Relaxed crystal structures

MgB2C2 (Pbcn), relaxed in PBE:
{"group": "Pbcn", "cell": {"a": 7.432, "b": 5.44, "c": 4.755}, "sites": [["Mg", "4c", 0, 0.1685, 0.25], ["B", "8d", 0.2451, 0.1233, 0.5891], ["C", "8d", 0.2347, 0.1258, 0.9216]]}

Li5B6C6 (P-31m), relaxed in PBE:
{"group": "P-31m", "cell": {"a": 4.727, "c": 7.143}, "sites": [["Li", "2c", "1/3", "2/3", 0], ["Li", "1b", 0, 0, 0.5], ["Li", "2d", "1/3", "2/3", 0.5], ["B", "6k", 0.3318, 0, 0.2514], ["C", "6k", 0.665, 0, 0.254]]}

LiBC (P-6m2), relaxed in PBE:
{"group": "P-6m2", "cell": {"a": 2.747, "c": 3.548}, "sites": [["Li", "1a", 0, 0, 0], ["B", "1d", "1/3", "2/3", 0.5], ["C", "1f", "2/3", "1/3", 0.5]]}

Al3BC (P63/mmc), relaxed in PBE:
{"group": "P6_3/mmc", "cell": {"a": 3.501, "c": 11.564}, "sites": [["Al", "4f", "1/3", "2/3", 0.0757], ["Al", "2b", 0, 0, 0.25], ["B", "2a", 0, 0, 0], ["C", "2c", "1/3", "2/3", 0.25]]}

Li6B5C7 (P-62m), relaxed in PBE:
{"group": "P-62m", "cell": {"a": 4.707, "c": 7.04}, "sites": [["Li", "6i", 0.6699, 0, 0.2585], ["C", "1a", 0, 0, 0], ["B", "2c", "1/3", "2/3", 0], ["C", "3f", 0.3207, 0, 0], ["C", "1b", 0, 0, 0.5], ["C", "2d", "1/3", "2/3", 0.5], ["B", "3g", 0.3338, 0, 0.5]]}

LiBC (P-6m2), relaxed in PBE:
{"group": "P-6m2", "cell": {"a": 2.747, "c": 10.592}, "sites": [["Li", "1a", 0, 0, 0], ["Li", "2g", 0, 0, 0.3342], ["B", "2h", "1/3", "2/3", 0.168], ["C", "2i", "2/3", "1/3", 0.1682], ["C", "1d", "1/3", "2/3", 0.5], ["B", "1f", "2/3", "1/3", 0.5]]}

Li6B7C5 (P-62m), relaxed in PBE:
{"group": "P-62m", "cell": {"a": 4.817, "c": 7.078}, "sites": [["Li", "6i", 0.667, 0, 0.2477], ["B", "1a", 0, 0, 0], ["C", "2c", "1/3", "2/3", 0], ["B", "3f", 0.3456, 0, 0], ["B", "1b", 0, 0, 0.5], ["B", "2d", "1/3", "2/3", 0.5], ["C", "3g", 0.3333, 0, 0.5]]}
